Relaxed structures from a DFT study of a vacancy of Te in free-standing monolayer 2H-MoTe2

They can include metastable forms and reference structures, such as a clean host or a free molecule. Learned potentials proposed many of the starting structures, and made any amorphous part.

A slab (Mo36Te71, charge +1, net moment 1 μB), relaxed in HSE06:
107
Lattice="21.0747 0 0 -10.5374 18.2512 0 0 0 20" pbc="T T F"
Te -0.001 2.03 8.063
Te 7.018 2.036 8.33
Te 10.537 2.037 8.348
Te 14.057 2.039 8.326
Te 3.487 2.061 8.269
Te 17.586 2.06 8.263
Te -1.771 5.032 8.261
Te 1.771 5.028 8.264
Te 5.272 5.074 8.321
Te 15.8 5.075 8.322
Te -3.519 8.1 8.325
Te -0.002 8.104 8.308
Te 3.519 8.101 8.328
Te -1.758 11.15 8.334
Te 1.76 11.148 8.332
Te -7.035 14.199 8.331
Te -3.519 14.195 8.334
Te -0.001 14.197 8.337
Te 3.52 14.195 8.333
Te 7.037 14.197 8.329
Te 10.536 14.194 8.32
Te -8.824 17.245 8.272
Te -5.275 17.243 8.303
Te -1.757 17.244 8.335
Te 1.758 17.242 8.335
Te 5.274 17.244 8.305
Te 8.826 17.248 8.269
Te 8.783 5.074 8.353
Te 12.292 5.072 8.353
Te 7.028 8.11 8.353
Te 10.537 8.114 8.361
Te 14.048 8.113 8.352
Te -5.276 11.152 8.35
Te 5.274 11.152 8.351
Te 8.786 11.153 8.354
Te 12.29 11.152 8.353
Mo 3.465 0.028 10.046
Mo 17.615 0.028 10.043
Mo 0.001 0.179 9.982
Mo -1.614 2.96 9.97
Mo 1.606 2.957 9.977
Mo 0.002 6.021 10.042
Mo 7.005 0.005 10.11
Mo 10.538 0.006 10.127
Mo 14.068 0.012 10.109
Mo 8.766 3.043 10.134
Mo 12.308 3.038 10.134
Mo 15.84 3.048 10.096
Mo 5.237 3.052 10.099
Mo 3.495 6.049 10.096
Mo 7.014 6.075 10.136
Mo 10.538 6.085 10.147
Mo 14.056 6.081 10.135
Mo 17.579 6.05 10.095
Mo -5.259 9.115 10.134
Mo -1.76 9.105 10.109
Mo 1.756 9.104 10.109
Mo 5.264 9.115 10.134
Mo 8.776 9.128 10.147
Mo 12.297 9.127 10.147
Mo -3.512 12.166 10.127
Mo 0.003 12.161 10.121
Mo 3.508 12.169 10.127
Mo 7.035 12.179 10.134
Mo 10.54 12.187 10.137
Mo 14.039 12.181 10.135
Mo -5.283 15.229 10.11
Mo -1.766 15.215 10.121
Mo 1.766 15.21 10.121
Mo 5.286 15.226 10.109
Mo 8.803 15.239 10.098
Mo 12.271 15.233 10.1
Te 3.365 2.036 11.827
Te 17.711 2.035 11.825
Te -1.686 4.937 11.826
Te 1.685 4.936 11.83
Te -8.86 17.363 11.829
Te 8.861 17.366 11.83
Te 6.978 2.028 11.903
Te 10.537 2.03 11.918
Te 14.099 2.03 11.904
Te 5.235 5.054 11.909
Te 8.771 5.064 11.929
Te 12.305 5.062 11.928
Te 15.837 5.054 11.905
Te -0.002 8.039 11.865
Te -3.49 8.068 11.903
Te 3.49 8.07 11.902
Te 7.013 8.104 11.929
Te 10.537 8.114 11.937
Te 14.063 8.106 11.929
Te -1.752 11.133 11.904
Te 1.753 11.132 11.906
Te -5.269 11.155 11.916
Te 5.267 11.156 11.915
Te 8.783 11.168 11.929
Te 12.293 11.167 11.93
Te -7.047 14.238 11.904
Te -3.529 14.207 11.906
Te 0 14.196 11.905
Te 3.531 14.208 11.906
Te 7.048 14.237 11.902
Te 10.535 14.236 11.912
Te -1.773 17.247 11.905
Te 1.775 17.245 11.903
Te -5.329 17.275 11.873
Te 5.329 17.277 11.869

A slab (Mo36Te71, charge +1, net moment 1 μB), relaxed in HSE06:
107
Lattice="21.0747 0 0 -10.5374 18.2512 0 0 0 20" pbc="T T F"
Te 7.175 1.94 8.121
Te 17.542 1.954 8.112
Te -0.007 8.243 8.141
Te 3.513 8.306 8.129
Te 8.729 17.257 8.118
Te 3.678 1.876 8.187
Te 10.58 2.026 8.215
Te 14.065 2.031 8.217
Te 15.822 5.041 8.21
Te 8.751 5.057 8.217
Te 12.291 5.072 8.202
Te 1.714 5.297 8.199
Te -3.493 8.074 8.22
Te 6.998 8.094 8.219
Te 10.528 8.099 8.216
Te 14.057 8.093 8.221
Te -5.282 11.134 8.206
Te 8.783 11.141 8.205
Te 12.287 11.147 8.219
Te -1.779 11.175 8.215
Te 1.747 11.234 8.209
Te 5.288 11.206 8.215
Te -7.051 14.202 8.219
Te -3.519 14.176 8.213
Te 0.004 14.21 8.199
Te 3.513 14.22 8.201
Te 7.04 14.212 8.22
Te 10.518 14.198 8.205
Te -5.193 17.173 8.161
Te -1.715 17.203 8.212
Te 1.766 17.238 8.202
Te 5.248 17.226 8.211
Te -1.691 4.886 8.347
Te 5.13 4.992 8.309
Te -8.887 17.333 8.318
Mo 14.046 0 10
Mo 20.702 0.099 10
Te 0.675 2.434 10.001
Mo 19.208 2.611 10
Mo 5.523 2.784 10
Mo 8.799 3.016 10
Mo 15.857 2.998 10
Mo 12.317 3.058 10
Mo 3.1 3.819 10
Mo 14.049 6.05 10
Mo 17.544 6.038 10
Mo 6.987 6.06 10
Mo 10.524 6.063 10
Mo -0.033 6.336 10
Mo 3.426 6.441 10
Mo -5.255 9.111 10
Mo -1.748 9.148 10
Mo 8.763 9.114 10
Mo 12.286 9.111 10
Mo 1.763 9.22 10
Mo 5.264 9.173 10
Mo -3.543 12.161 10
Mo -0.017 12.209 10
Mo 3.517 12.217 10
Mo 7.054 12.184 10
Mo 10.517 12.17 10
Mo 14.049 12.164 10
Mo -5.269 15.213 10
Mo -1.747 15.188 10
Mo 1.758 15.221 10
Mo 5.265 15.213 10
Mo 12.24 15.188 10
Mo 8.79 15.27 10
Mo -6.883 18.124 10
Mo -3.469 18.223 10
Mo 0.026 18.243 10
Mo 7.025 18.239 10
Te -1.691 4.886 11.653
Te 5.13 4.993 11.69
Te -8.887 17.333 11.682
Te 3.678 1.876 11.813
Te 10.58 2.026 11.784
Te 14.065 2.031 11.783
Te 15.821 5.041 11.79
Te 8.751 5.057 11.782
Te 12.291 5.072 11.797
Te 1.714 5.298 11.802
Te -3.493 8.074 11.78
Te 6.998 8.094 11.781
Te 10.528 8.099 11.784
Te 14.057 8.093 11.778
Te -5.282 11.134 11.793
Te 8.783 11.141 11.795
Te 12.287 11.147 11.781
Te -1.779 11.175 11.785
Te 1.747 11.234 11.791
Te 5.288 11.206 11.785
Te -7.051 14.202 11.781
Te -3.519 14.176 11.786
Te 0.004 14.21 11.801
Te 3.513 14.22 11.798
Te 7.04 14.212 11.78
Te 10.518 14.198 11.795
Te -5.192 17.173 11.839
Te -1.715 17.203 11.788
Te 1.766 17.238 11.797
Te 5.248 17.226 11.789
Te 7.175 1.94 11.879
Te 17.542 1.954 11.888
Te -0.007 8.244 11.859
Te 3.513 8.306 11.871
Te 8.729 17.257 11.882

A slab (Mo36Te71, charge +1, net moment 1 μB), relaxed in HSE06:
107
Lattice="21.0747 0 0 -10.5374 18.2512 0 0 0 20" pbc="T T F"
Te 0.001 2.029 8.158
Te 7.028 2.038 8.241
Te 14.048 2.038 8.241
Te 3.514 2.059 8.173
Te 17.563 2.059 8.173
Te -1.783 5.056 8.173
Te 1.783 5.056 8.173
Te -3.521 8.11 8.241
Te 0.001 8.092 8.25
Te 3.522 8.11 8.241
Te -1.758 11.149 8.249
Te 1.759 11.149 8.249
Te -7.031 14.189 8.241
Te -3.518 14.196 8.249
Te 3.519 14.196 8.249
Te 7.032 14.189 8.241
Te -8.807 17.222 8.174
Te -5.286 17.248 8.249
Te -1.759 17.243 8.249
Te 1.76 17.243 8.249
Te 5.287 17.248 8.249
Te 8.808 17.222 8.173
Te 10.538 2.034 8.265
Te 5.273 5.073 8.255
Te 8.784 5.075 8.26
Te 12.291 5.075 8.26
Te 15.803 5.073 8.255
Te 7.031 8.112 8.26
Te 10.538 8.112 8.271
Te 14.045 8.112 8.26
Te 8.784 11.149 8.26
Te 12.292 11.149 8.26
Te -5.273 11.151 8.266
Te 5.274 11.151 8.265
Te 0.001 14.196 8.258
Te 10.538 14.191 8.255
Mo 0 0.025 9.925
Mo -1.734 3.031 9.924
Mo 1.736 3.03 9.925
Mo 3.428 0.05 9.978
Mo 7.017 0.019 10.03
Mo 14.059 0.019 10.029
Mo 17.647 0.049 9.977
Mo 5.244 3.026 10.023
Mo 8.768 3.049 10.046
Mo 12.308 3.049 10.046
Mo 15.832 3.026 10.023
Mo 0 5.986 9.978
Mo -3.485 6.071 10.023
Mo 3.486 6.071 10.023
Mo 7.028 6.085 10.048
Mo 14.048 6.086 10.047
Mo -1.768 9.11 10.03
Mo 1.769 9.109 10.03
Mo 5.268 9.111 10.046
Mo 15.808 9.111 10.046
Mo -3.509 12.17 10.042
Mo 0.001 12.155 10.038
Mo 3.51 12.17 10.042
Mo 7.038 12.177 10.046
Mo 10.538 12.166 10.048
Mo 14.038 12.177 10.046
Mo -8.779 15.239 10.023
Mo -5.289 15.208 10.03
Mo -1.767 15.217 10.038
Mo 1.768 15.217 10.038
Mo 5.29 15.208 10.029
Mo 8.78 15.239 10.023
Mo 0.001 18.249 10.041
Mo 10.538 6.08 10.055
Mo 8.778 9.128 10.055
Mo 12.298 9.128 10.055
Te 3.42 2.04 11.78
Te 7 2.03 11.827
Te 10.538 2.029 11.826
Te 14.076 2.03 11.826
Te 17.656 2.04 11.779
Te -1.719 4.984 11.779
Te 1.72 4.984 11.779
Te 5.251 5.06 11.811
Te 8.776 5.068 11.842
Te 12.3 5.068 11.842
Te 15.825 5.06 11.811
Te 0.001 8.042 11.777
Te -3.501 8.09 11.827
Te 3.502 8.09 11.827
Te 7.021 8.109 11.842
Te 10.538 8.112 11.842
Te 14.055 8.109 11.842
Te -1.754 11.138 11.824
Te 1.755 11.138 11.824
Te -5.269 11.154 11.826
Te 5.27 11.154 11.826
Te 8.782 11.16 11.842
Te 12.293 11.16 11.842
Te -7.038 14.217 11.827
Te -3.525 14.206 11.824
Te 0.001 14.196 11.817
Te 3.526 14.206 11.824
Te 7.039 14.217 11.827
Te 10.538 14.217 11.811
Te -1.77 17.244 11.824
Te 1.772 17.244 11.824
Te -8.837 17.312 11.779
Te -5.329 17.273 11.778
Te 5.33 17.273 11.777
Te 8.838 17.312 11.779

A slab (Mo36Te71, charge +2), relaxed in HSE06:
107
Lattice="21.0747 0 0 -10.5374 18.2512 0 0 0 20" pbc="T T F"
Te 0.005 2.03 8.059
Te 7.017 2.04 8.32
Te 10.54 2.037 8.349
Te 14.058 2.033 8.33
Te 3.489 2.058 8.253
Te 17.592 2.063 8.277
Te -1.772 5.024 8.268
Te 1.769 5.036 8.257
Te 5.276 5.073 8.323
Te 15.808 5.072 8.318
Te -3.519 8.101 8.329
Te 0.005 8.103 8.308
Te 3.517 8.1 8.321
Te -1.761 11.146 8.331
Te 1.758 11.151 8.335
Te 5.278 11.151 8.347
Te -7.039 14.195 8.327
Te -3.521 14.196 8.33
Te 0.002 14.196 8.338
Te 3.518 14.192 8.336
Te 7.034 14.201 8.329
Te 10.541 14.194 8.32
Te -8.828 17.248 8.261
Te -5.275 17.245 8.311
Te -1.759 17.241 8.333
Te 1.757 17.246 8.335
Te 5.278 17.241 8.299
Te 8.822 17.244 8.273
Te 8.782 5.07 8.352
Te 12.294 5.075 8.354
Te 7.025 8.115 8.353
Te 10.54 8.113 8.362
Te 14.046 8.105 8.353
Te -5.272 11.151 8.354
Te 8.783 11.151 8.354
Te 12.287 11.154 8.352
Mo 3.451 0.03 10.043
Mo 17.605 0.027 10.049
Mo 0.003 0.178 9.979
Mo -1.595 2.953 9.986
Mo 1.621 2.963 9.964
Mo -0.007 6.021 10.045
Mo 7.014 0.021 10.11
Mo 10.532 0.004 10.129
Mo 14.076 -0.001 10.112
Mo 5.231 3.041 10.095
Mo 8.766 3.033 10.134
Mo 12.312 3.046 10.136
Mo 15.831 3.055 10.103
Mo 3.497 6.053 10.096
Mo 7.021 6.083 10.135
Mo 10.534 6.082 10.149
Mo 14.069 6.069 10.139
Mo 17.578 6.052 10.1
Mo -1.752 9.102 10.111
Mo 1.764 9.107 10.111
Mo 5.251 9.117 10.135
Mo 8.781 9.123 10.149
Mo 12.301 9.131 10.149
Mo 15.806 9.11 10.136
Mo -3.503 12.175 10.129
Mo -0.009 12.159 10.123
Mo 3.518 12.16 10.129
Mo 7.033 12.184 10.136
Mo 10.533 12.186 10.138
Mo 14.039 12.177 10.135
Mo -8.8 15.245 10.098
Mo -5.29 15.219 10.111
Mo -1.766 15.207 10.122
Mo 1.768 15.219 10.123
Mo 5.281 15.229 10.112
Mo 8.804 15.226 10.102
Te 3.36 2.034 11.828
Te 17.709 2.036 11.83
Te -1.685 4.935 11.837
Te 1.686 4.936 11.825
Te -8.863 17.369 11.836
Te 8.861 17.361 11.827
Te 6.974 2.032 11.909
Te 10.539 2.029 11.92
Te 14.097 2.024 11.908
Te 5.237 5.05 11.904
Te 8.768 5.059 11.931
Te 12.305 5.065 11.933
Te 15.844 5.052 11.919
Te 0.006 8.039 11.869
Te -3.49 8.072 11.907
Te 3.489 8.066 11.91
Te 7.009 8.107 11.931
Te 10.54 8.113 11.941
Te 14.06 8.101 11.934
Te -1.755 11.13 11.912
Te 1.752 11.134 11.907
Te -5.265 11.156 11.916
Te 5.271 11.154 11.922
Te 8.78 11.166 11.932
Te 12.29 11.17 11.934
Te -7.051 14.236 11.907
Te -3.532 14.211 11.912
Te 0.001 14.196 11.908
Te 3.529 14.204 11.908
Te 7.046 14.239 11.908
Te 10.543 14.237 11.915
Te -1.777 17.243 11.908
Te 1.772 17.249 11.909
Te -5.331 17.278 11.865
Te 5.33 17.271 11.881

A slab (Mo36Te71, net moment 2 μB), relaxed in HSE06:
107
Lattice="21.0747 0 0 -10.5374 18.2512 0 0 0 20" pbc="T T F"
Te 7.129 1.931 8.128
Te 17.602 2.064 8.13
Te -1.776 5.16 8.141
Te 3.486 8.264 8.126
Te -8.712 17.149 8.136
Te 3.571 1.839 8.208
Te 10.565 2.02 8.235
Te 14.065 2.038 8.192
Te 8.705 5.042 8.216
Te 12.261 5.073 8.202
Te 15.789 5.065 8.246
Te 1.634 5.251 8.19
Te -3.536 8.143 8.209
Te 6.962 8.064 8.215
Te 10.495 8.091 8.231
Te 14.023 8.109 8.203
Te -0.019 8.24 8.203
Te -5.275 11.147 8.216
Te 8.765 11.128 8.201
Te 12.277 11.134 8.201
Te -1.76 11.191 8.196
Te 1.756 11.231 8.197
Te 5.277 11.187 8.236
Te -6.995 14.151 8.208
Te -3.474 14.165 8.192
Te 0.036 14.215 8.215
Te 3.539 14.23 8.193
Te 7.029 14.2 8.178
Te -5.172 17.152 8.205
Te -1.691 17.198 8.201
Te 1.804 17.247 8.193
Te 8.835 17.252 8.154
Te 5.06 4.952 8.324
Te 10.521 14.191 8.267
Te 5.351 17.28 8.276
Mo 14.052 0.04 9.997
Mo 17.718 0.109 9.996
Te 0.467 2.284 9.995
Mo 5.438 2.742 10
Mo 8.757 3.011 9.999
Mo 15.826 2.993 9.997
Mo 12.328 3.059 9.998
Mo 19.097 3.232 9.998
Mo 2.987 3.77 10
Mo 6.935 6.037 10
Mo 10.483 6.042 9.999
Mo -3.508 6.121 9.997
Mo 14.001 6.094 9.997
Mo -0.142 6.24 9.998
Mo 3.339 6.396 10.001
Mo 5.231 9.126 10
Mo 8.712 9.103 9.999
Mo 12.276 9.117 9.998
Mo 15.78 9.12 9.997
Mo -1.781 9.191 9.998
Mo 1.774 9.224 9.999
Mo 10.519 12.109 9.997
Mo 14.034 12.138 9.998
Mo -3.499 12.168 9.998
Mo -0.001 12.192 9.998
Mo 3.501 12.224 9.998
Mo 7.055 12.197 9.998
Mo -5.206 15.137 9.998
Mo -8.719 15.19 9.997
Mo -1.733 15.189 9.998
Mo 1.804 15.238 9.998
Mo 5.304 15.179 9.997
Mo 8.702 15.249 9.997
Mo -6.964 18.042 9.998
Mo 10.622 17.969 9.999
Mo -3.419 18.222 9.999
Mo 0.047 18.215 9.998
Te 5.061 4.952 11.677
Te 15.789 5.064 11.749
Te 10.52 14.192 11.728
Te 5.352 17.28 11.717
Te 3.571 1.837 11.791
Te 10.566 2.019 11.762
Te 14.066 2.037 11.802
Te 8.707 5.042 11.782
Te 12.262 5.072 11.794
Te 1.631 5.252 11.808
Te -3.536 8.143 11.786
Te 6.963 8.065 11.785
Te 10.496 8.091 11.766
Te 14.024 8.109 11.792
Te -0.02 8.239 11.794
Te -5.275 11.147 11.779
Te 8.766 11.129 11.795
Te 12.277 11.135 11.794
Te -1.76 11.191 11.8
Te 1.755 11.232 11.8
Te 5.277 11.188 11.762
Te -6.996 14.151 11.787
Te -3.474 14.165 11.804
Te 0.036 14.215 11.781
Te 3.54 14.231 11.802
Te 7.029 14.201 11.817
Te -5.173 17.151 11.792
Te -1.691 17.198 11.796
Te 1.804 17.247 11.802
Te 8.833 17.253 11.84
Te 7.13 1.93 11.871
Te 17.602 2.062 11.865
Te -1.778 5.16 11.853
Te 3.485 8.265 11.874
Te -8.712 17.148 11.859

A slab (Mo36Te71, charge -1, net moment 1 μB), relaxed in HSE06:
107
Lattice="21.0747 0 0 -10.5374 18.2512 0 0 0 20" pbc="T T F"
Te 0 2.052 8.109
Te 3.543 2.026 8.188
Te 17.532 2.026 8.188
Te -1.766 5.077 8.22
Te 1.766 5.077 8.219
Te -8.801 17.241 8.226
Te 8.801 17.241 8.226
Te 7.034 2.028 8.291
Te 10.537 2.028 8.312
Te 14.041 2.028 8.291
Te 5.272 5.07 8.291
Te 8.784 5.071 8.312
Te 12.29 5.071 8.312
Te 15.802 5.07 8.291
Te -3.516 8.119 8.292
Te 0 8.122 8.278
Te 3.516 8.119 8.292
Te 7.026 8.113 8.318
Te 10.537 8.114 8.326
Te 14.049 8.113 8.318
Te -5.272 11.156 8.318
Te -1.758 11.158 8.304
Te 1.758 11.158 8.304
Te 5.272 11.156 8.318
Te 8.783 11.155 8.318
Te 12.292 11.155 8.319
Te -7.03 14.196 8.296
Te -3.511 14.192 8.301
Te 0 14.195 8.308
Te 3.511 14.192 8.301
Te 7.03 14.196 8.296
Te 10.537 14.197 8.297
Te -5.262 17.231 8.28
Te -1.752 17.235 8.298
Te 1.752 17.235 8.298
Te 5.262 17.231 8.28
Mo 0 0.113 9.946
Mo 1.753 2.975 9.914
Mo 19.322 2.974 9.914
Mo 3.483 0.021 10.017
Mo 17.592 0.021 10.017
Mo 0 6.067 10.025
Mo 7.024 0.002 10.074
Mo 14.051 0.002 10.074
Mo 5.244 3.022 10.052
Mo 8.775 3.042 10.094
Mo 12.3 3.042 10.094
Mo 15.831 3.022 10.052
Mo -3.501 6.074 10.054
Mo 3.501 6.074 10.054
Mo 7.024 6.077 10.093
Mo 10.537 6.08 10.105
Mo 14.051 6.077 10.093
Mo -5.262 9.121 10.097
Mo -1.755 9.122 10.079
Mo 1.755 9.122 10.079
Mo 5.262 9.121 10.097
Mo 8.779 9.129 10.108
Mo 12.296 9.129 10.108
Mo -7.031 12.18 10.099
Mo -3.51 12.172 10.095
Mo 0 12.165 10.092
Mo 3.51 12.172 10.095
Mo 7.031 12.18 10.099
Mo 10.537 12.178 10.099
Mo -8.79 15.241 10.062
Mo -5.274 15.211 10.077
Mo -1.76 15.212 10.09
Mo 1.76 15.212 10.09
Mo 5.274 15.211 10.077
Mo 8.79 15.241 10.062
Mo 0 18.246 10.091
Te 3.409 2.019 11.812
Te 17.665 2.019 11.813
Te -1.711 4.951 11.777
Te 1.711 4.951 11.777
Te 5.236 5.046 11.848
Te 15.838 5.046 11.848
Te 0 8.067 11.844
Te -5.311 17.262 11.832
Te 5.311 17.262 11.832
Te -8.844 17.355 11.801
Te 8.844 17.355 11.801
Te 6.988 2.027 11.859
Te 10.537 2.025 11.875
Te 14.086 2.027 11.859
Te 8.772 5.063 11.886
Te 12.303 5.063 11.886
Te -3.493 8.079 11.865
Te 3.493 8.079 11.865
Te 7.014 8.103 11.884
Te 10.537 8.111 11.891
Te 14.061 8.103 11.884
Te -1.754 11.142 11.875
Te 1.754 11.142 11.875
Te -5.268 11.157 11.879
Te 5.268 11.157 11.879
Te 8.782 11.167 11.889
Te 12.293 11.167 11.889
Te -7.045 14.234 11.866
Te -3.522 14.205 11.874
Te 0 14.197 11.874
Te 3.522 14.205 11.874
Te 7.046 14.234 11.866
Te 10.537 14.238 11.861
Te -1.768 17.242 11.872
Te 1.768 17.242 11.872

A slab (Mo36Te71), relaxed in HSE06:
107
Lattice="21.0747 0 0 -10.5374 18.2512 0 0 0 20" pbc="T T F"
Te 0 2.028 8.067
Te 7.018 2.038 8.329
Te 14.057 2.039 8.329
Te 3.485 2.061 8.265
Te 17.591 2.061 8.265
Te -1.771 5.03 8.265
Te 1.771 5.029 8.265
Te 5.274 5.073 8.326
Te 15.801 5.073 8.326
Te -3.517 8.101 8.33
Te 0 8.103 8.31
Te 3.517 8.101 8.33
Te -1.76 11.149 8.334
Te 1.76 11.149 8.334
Te -7.037 14.197 8.329
Te -3.518 14.195 8.333
Te 0 14.196 8.338
Te 3.518 14.195 8.334
Te 7.037 14.197 8.329
Te 10.537 14.19 8.325
Te -8.823 17.246 8.265
Te -5.276 17.242 8.309
Te -1.758 17.243 8.334
Te 1.758 17.243 8.334
Te 5.276 17.242 8.31
Te 8.823 17.245 8.264
Te 10.538 2.035 8.351
Te 8.782 5.074 8.353
Te 12.292 5.074 8.353
Te 7.029 8.112 8.353
Te 10.537 8.112 8.363
Te 14.046 8.112 8.353
Te -5.275 11.15 8.351
Te 5.275 11.15 8.351
Te 8.783 11.151 8.353
Te 12.291 11.151 8.353
Mo 3.458 0.032 10.043
Mo 17.618 0.032 10.043
Mo 0 0.169 9.975
Mo -1.609 2.958 9.976
Mo 1.61 2.958 9.976
Mo 0 6.021 10.044
Mo 7.007 0.01 10.109
Mo 10.538 0 10.125
Mo 14.068 0.01 10.109
Mo 5.231 3.045 10.096
Mo 8.766 3.043 10.133
Mo 12.309 3.044 10.133
Mo 15.844 3.045 10.097
Mo 3.496 6.049 10.097
Mo 17.579 6.05 10.097
Mo 7.017 6.08 10.135
Mo 10.537 6.081 10.146
Mo 14.058 6.08 10.135
Mo -5.262 9.113 10.133
Mo -1.755 9.106 10.109
Mo 1.755 9.105 10.109
Mo 5.263 9.112 10.133
Mo 8.779 9.128 10.146
Mo 12.296 9.127 10.146
Mo -7.033 12.18 10.132
Mo -3.512 12.168 10.125
Mo 0 12.159 10.12
Mo 3.512 12.168 10.125
Mo 7.034 12.18 10.133
Mo 10.537 12.177 10.134
Mo -5.285 15.221 10.108
Mo -1.764 15.214 10.119
Mo 1.764 15.214 10.119
Mo 5.286 15.221 10.109
Mo 8.803 15.242 10.097
Mo 12.272 15.241 10.096
Te 3.363 2.034 11.828
Te 17.712 2.034 11.828
Te -1.686 4.938 11.828
Te 1.686 4.937 11.829
Te -8.861 17.364 11.827
Te 8.861 17.364 11.827
Te 6.977 2.029 11.9
Te 10.538 2.027 11.912
Te 14.098 2.029 11.9
Te 5.238 5.052 11.903
Te 8.77 5.064 11.926
Te 12.304 5.064 11.927
Te 15.837 5.052 11.903
Te 0 8.04 11.864
Te -3.489 8.07 11.9
Te 3.489 8.07 11.9
Te 7.014 8.106 11.927
Te 10.537 8.112 11.933
Te 14.061 8.106 11.927
Te -1.754 11.135 11.902
Te 1.754 11.135 11.902
Te -5.268 11.155 11.912
Te 5.268 11.155 11.912
Te 8.781 11.166 11.927
Te 12.294 11.167 11.927
Te -7.05 14.237 11.899
Te -3.528 14.208 11.902
Te 0 14.196 11.901
Te 3.528 14.208 11.902
Te 7.05 14.237 11.9
Te 10.538 14.232 11.903
Te -1.774 17.245 11.902
Te 1.774 17.245 11.902
Te -5.331 17.273 11.864
Te 5.331 17.274 11.864

A slab (Mo36Te71, charge +2), relaxed in rev-vdW-DF2:
107
Lattice="21.2289 0 0 -10.6145 18.3848 0 0 0 20" pbc="T T F"
Te 7.228 1.961 8.085
Te 17.69 1.996 8.096
Te -0.015 8.264 8.145
Te 3.543 8.344 8.086
Te -5.235 17.305 8.145
Te 8.805 17.386 8.096
Te 3.699 1.908 8.152
Te 10.659 2.04 8.194
Te 14.171 2.048 8.191
Te 8.821 5.094 8.19
Te 12.378 5.112 8.177
Te 15.919 5.084 8.183
Te 1.732 5.315 8.152
Te -3.542 8.14 8.191
Te 7.053 8.156 8.19
Te 10.601 8.163 8.194
Te 14.148 8.161 8.195
Te -5.33 11.222 8.18
Te -1.794 11.241 8.192
Te 8.847 11.228 8.178
Te 12.372 11.237 8.195
Te 1.758 11.287 8.193
Te 5.328 11.275 8.194
Te -7.105 14.311 8.191
Te -3.546 14.275 8.191
Te 0.006 14.302 8.176
Te 3.543 14.315 8.181
Te 7.09 14.313 8.191
Te 10.593 14.308 8.183
Te -1.73 17.328 8.192
Te 1.785 17.36 8.181
Te 5.305 17.362 8.195
Te -1.73 4.973 8.294
Te 5.184 5.036 8.296
Te -8.942 17.463 8.293
Mo 14.156 0.005 10
Mo 17.72 0.016 10
Mo 20.878 0.092 10
Te 0.7 2.447 10
Mo 19.364 2.712 10
Mo 5.578 2.801 10
Mo 8.859 3.04 10
Mo 15.976 3.032 10
Mo 12.411 3.083 10
Mo 3.139 3.856 10
Mo 7.052 6.115 10
Mo 10.6 6.109 10
Mo 14.147 6.104 10
Mo 17.656 6.092 10
Mo -0.015 6.298 10
Mo 3.445 6.495 10
Mo -1.771 9.189 10
Mo 1.774 9.231 10.001
Mo 5.293 9.216 10
Mo 8.821 9.189 10
Mo 12.372 9.186 10
Mo 15.923 9.185 10
Mo -3.571 12.238 10
Mo -0.021 12.279 10
Mo 3.544 12.286 10
Mo 7.106 12.272 10
Mo 10.591 12.264 10
Mo 14.147 12.261 10
Mo -5.311 15.32 10
Mo -1.76 15.291 10
Mo 1.773 15.323 10
Mo 5.314 15.322 10
Mo 12.335 15.309 10
Mo 8.845 15.384 10
Mo -6.938 18.287 10
Mo -3.502 18.37 10
Mo 0.029 18.375 10
Te -1.731 4.972 11.706
Te 5.184 5.036 11.703
Te -8.942 17.463 11.707
Te 3.7 1.908 11.848
Te 10.659 2.04 11.806
Te 14.171 2.048 11.809
Te 8.821 5.094 11.81
Te 12.378 5.112 11.823
Te 15.919 5.084 11.817
Te 1.733 5.314 11.849
Te -3.542 8.139 11.809
Te 7.053 8.156 11.81
Te 10.601 8.163 11.806
Te 14.148 8.16 11.805
Te -5.33 11.222 11.82
Te -1.794 11.241 11.809
Te 8.847 11.228 11.823
Te 12.372 11.236 11.806
Te 1.758 11.287 11.808
Te 5.328 11.275 11.806
Te -7.105 14.311 11.809
Te -3.546 14.275 11.809
Te 0.005 14.303 11.824
Te 3.543 14.315 11.82
Te 7.09 14.313 11.809
Te 10.594 14.308 11.817
Te -1.73 17.328 11.808
Te 1.785 17.36 11.82
Te 5.305 17.362 11.806
Te 7.228 1.961 11.914
Te 17.69 1.996 11.904
Te -0.015 8.264 11.856
Te 3.544 8.344 11.915
Te -5.235 17.305 11.855
Te 8.805 17.386 11.905
